Relaxed crystal structures

PdAl2 (Fm-3m), relaxed in PBE:
{"group": "Fm-3m", "cell": {"a": 5.944}, "sites": [["Pd", "4a", 0, 0, 0], ["Al", "8c", 0.25, 0.25, 0.25]]}

LiPd2Al4 (R-3m), relaxed in r2SCAN:
{"group": "R-3m", "cell": {"a": 4.255, "c": 20.486}, "sites": [["Li", "3a", 0, 0, 0], ["Pd", "6c", 0, 0, 0.2528], ["Al", "6c", 0, 0, 0.1289], ["Al", "6c", 0, 0, 0.3832]]}

LiPd3Al6 (P-3m1), relaxed in r2SCAN:
{"group": "P-3m1", "cell": {"a": 4.226, "c": 10.265}, "sites": [["Li", "1a", 0, 0, 0], ["Pd", "1b", 0, 0, 0.5], ["Pd", "2d", "2/3", "1/3", 0.1601], ["Al", "2d", "1/3", "2/3", 0.1004], ["Al", "2c", 0, 0, 0.2571], ["Al", "2d", "2/3", "1/3", 0.4154]]}

Pd3CuAl6 (P-3m1), relaxed in r2SCAN:
{"group": "P-3m1", "cell": {"a": 4.211, "c": 10.22}, "sites": [["Cu", "1a", 0, 0, 0], ["Pd", "1b", 0, 0, 0.5], ["Pd", "2d", "2/3", "1/3", 0.1609], ["Al", "2d", "1/3", "2/3", 0.0956], ["Al", "2c", 0, 0, 0.2566], ["Al", "2d", "2/3", "1/3", 0.417]]}
